Relaxed point defects in Ca2Pd3O8 (R-3m)

Each is one defect in a periodic cell, named by the atoms that it adds and removes. Nearby atoms may have rearranged, and its site needn't be the most stable one. Unless it was free, the lattice is the bulk crystal's, which may come from another functional.

One interstitial He atom (Ca2HeO8Pd3), relaxed in r2SCAN with the lattice free:
14
Lattice="3.0437 -5.2718 0 -0.0679 -10.5827 -0.0244 -0.1334 -17.6496 -5.2612" pbc="T T T"
Pd 1.37 -25.575 -5.268
Pd -0.152 -22.938 -5.268
Pd 1.406 -20.282 -5.239
O -0.153 -24.696 -4.305
O 1.516 -27.247 -4.154
O 2.886 -24.859 -4.153
O 1.225 -21.983 -4.153
Ca -0.122 -17.65 -2.948
He 1.736 -20.091 -2.558
Ca 2.94 -15.882 -2.317
O 1.627 -11.539 -1.103
O -0.043 -8.647 -1.103
O 1.338 -6.263 -1.126
O 0.035 -3.501 -0.955
